Relaxed point defects in Ni7Ge4 (Imm2)

Each is one defect in a periodic cell, named by the atoms that it adds and removes. Nearby atoms may have rearranged, and its site needn't be the most stable one. Unless it was free, the lattice is the bulk crystal's, which may come from another functional.

One interstitial C atom (CGe32Ni56), relaxed in r2SCAN with the lattice free:
89
Lattice="7.5808 0.0144 -6.9053 0 10.2377 6.8839 15.163 -20.4745 -13.7695" pbc="T T T"
Ni 20.907 -15.17 -17.099
Ni 18.967 -18.04 -15.969
Ge 18.967 -15.552 -15.666
Ni 17.078 -16.718 -14.831
Ni 17.062 -14.157 -14.67
Ge 18.958 -12.719 -14.169
Ge 15.173 -18.084 -13.672
Ni 15.173 -10.413 -13.632
Ni 18.974 -10.408 -13.64
Ni 17.059 -12.202 -12.946
Ge 17.188 -15.422 -12.719
Ge 17.072 -10.013 -12.221
Ge 20.866 -10.003 -12.211
Ni 15.173 -13.947 -12.06
Ni 15.173 -16.449 -11.538
Ni 15.173 -8.854 -11.365
Ni 18.955 -8.852 -11.39
Ni 15.173 -11.389 -11.181
Ni 19.02 -11.377 -11.185
Ge 13.227 -12.743 -10.702
Ge 17.119 -12.743 -10.703
C 15.173 -14.973 -10.474
Ge 13.281 -7.484 -10.246
Ge 17.065 -7.483 -10.246
Ni 13.287 -4.911 -10.196
Ni 17.058 -4.91 -10.196
Ni 11.383 -13.38 -9.484
Ni 15.173 -13.349 -9.523
Ge 11.383 -10.162 -9.179
Ge 15.173 -10.154 -9.179
Ni 11.378 -7.803 -9.084
Ni 15.173 -7.793 -9.057
Ge 11.378 -5.314 -8.781
Ge 15.173 -5.314 -8.77
Ni 13.29 -11.623 -8.582
Ni 13.277 -9.116 -7.86
Ni 9.515 -6.509 -7.924
Ni 13.267 -6.481 -7.947
Ni 9.49 -9.14 -7.84
Ni 13.284 -3.92 -7.786
Ni 9.509 -3.946 -7.704
Ge 11.387 -2.482 -7.285
Ge 15.173 -2.471 -7.325
Ge 7.592 -7.898 -6.762
Ge 11.367 -7.876 -6.814
Ni 11.371 -0.171 -6.756
Ni 7.591 -0.143 -6.75
Ni 9.486 -1.955 -6.05
Ni 13.287 -1.964 -6.062
Ge 13.158 -5.185 -5.834
Ge 9.517 -5.178 -5.709
Ni 9.493 -7.535 -5.603
Ni 13.246 -7.545 -5.623
Ge 9.479 0.234 -5.326
Ge 13.273 0.224 -5.336
Ni 7.591 -3.697 -5.198
Ni 11.403 -3.679 -5.178
Ni 7.591 1.416 -4.489
Ni 11.39 1.385 -4.505
Ni 7.592 -6.223 -4.412
Ni 11.385 -6.211 -4.366
Ni 7.591 -1.142 -4.296
Ni 11.326 -1.14 -4.3
Ge 5.702 -2.613 -3.837
Ge 9.481 -2.613 -3.837
Ge 5.72 2.749 -3.362
Ge 9.462 2.749 -3.363
Ni 9.438 5.305 -3.33
Ni 3.801 -3.143 -2.599
Ni 7.592 -3.146 -2.622
Ge 3.8 0.076 -2.294
Ge 7.591 0.067 -2.295
Ni 7.591 2.405 -2.141
Ni 1.894 -1.386 -1.697
Ni 5.698 -1.404 -1.743
Ni 9.485 -1.404 -1.744
Ge 7.591 4.967 -1.488
Ni 1.906 1.121 -0.975
Ni 5.694 1.098 -0.956
Ni 5.668 3.729 -1.039
Ni 5.674 6.291 -0.819
Ge 7.591 7.772 -0.39
Ge 3.816 2.362 0.071
Ni 5.696 8.282 0.834
Ge 5.665 5.06 1.175
Ni 1.937 2.692 1.262
Ni 5.691 2.703 1.281
Ni 3.78 6.558 1.707
Ni 3.798 4.027 2.519
